Relaxed structures: P-4m2 HgCdTe2(001) [zincblende (100)] on Imm2 SrSi6N8(100)

4 cells of HgCdTe2(001) on 2 of SrSi6N8(100), with [010] along [010]; the film is strained by +4.3% and +0.5% in the plane and −3.6% along its normal. The learned potential PET-MAD placed the film on the substrate, for up to three pairs of terminations. DFT then relaxed up to 6 Å on each side of the interface, with the rest of the substrate held and the rest of the film rigid, and the same atoms of each slab alone.

The strained slab of P-4m2 HgCdTe2(001) [zincblende (100)] alone (16 Cd, 16 Hg and 32 Te atoms), relaxed in r2SCAN+rVV10:
64
Lattice="0 9.2684 0 -9.6134 0 0 0 0 35.84" pbc="T T F"
Hg -4.088 0.878 6.682
Hg -8.894 5.513 6.682
Te -8.894 2.871 6.796
Te -4.088 3.519 6.798
Te -4.088 7.505 6.796
Te -8.895 8.154 6.798
Cd -6.492 3.192 8.396
Cd -1.683 3.192 8.395
Cd -6.49 7.826 8.395
Cd -1.685 7.826 8.396
Te -6.477 0.875 10.033
Te -1.703 0.875 10.033
Te -6.51 5.509 10.033
Te -1.671 5.509 10.033
Hg -8.898 0.875 11.565
Hg -4.091 0.875 11.565
Hg -8.898 5.51 11.565
Hg -4.091 5.51 11.565
Te -8.896 3.193 13.2
Te -4.089 3.193 13.2
Te -8.896 7.827 13.2
Te -4.089 7.827 13.2
Cd -6.493 3.188 14.729
Cd -1.687 3.188 14.729
Cd -6.493 7.822 14.729
Cd -1.687 7.822 14.729
Te -6.496 0.871 16.345
Te -1.689 0.871 16.345
Te -6.496 5.506 16.345
Te -1.689 5.506 16.345
Hg -8.898 0.875 17.883
Hg -4.091 0.875 17.883
Hg -8.898 5.51 17.883
Hg -4.091 5.51 17.883
Te -8.896 3.193 19.518
Te -4.089 3.193 19.518
Te -8.896 7.827 19.518
Te -4.089 7.827 19.518
Cd -6.493 3.188 21.047
Cd -1.687 3.188 21.047
Cd -6.493 7.822 21.047
Cd -1.687 7.822 21.047
Te -6.496 0.871 22.663
Te -1.689 0.871 22.663
Te -6.496 5.506 22.663
Te -1.689 5.506 22.663
Hg -8.898 0.875 24.201
Hg -4.091 0.875 24.201
Hg -8.898 5.51 24.201
Hg -4.091 5.51 24.201
Te -8.895 3.184 25.845
Te -4.09 3.201 25.845
Te -8.897 7.835 25.845
Te -4.088 7.819 25.845
Cd -6.492 3.192 27.376
Cd -1.686 3.194 27.374
Cd -6.492 7.829 27.374
Cd -1.685 7.826 27.376
Te -6.259 0.874 29.067
Te -1.919 0.877 29.062
Te -6.726 5.511 29.062
Te -1.452 5.508 29.067
Hg -8.897 0.87 29.157
Hg -4.091 5.504 29.157
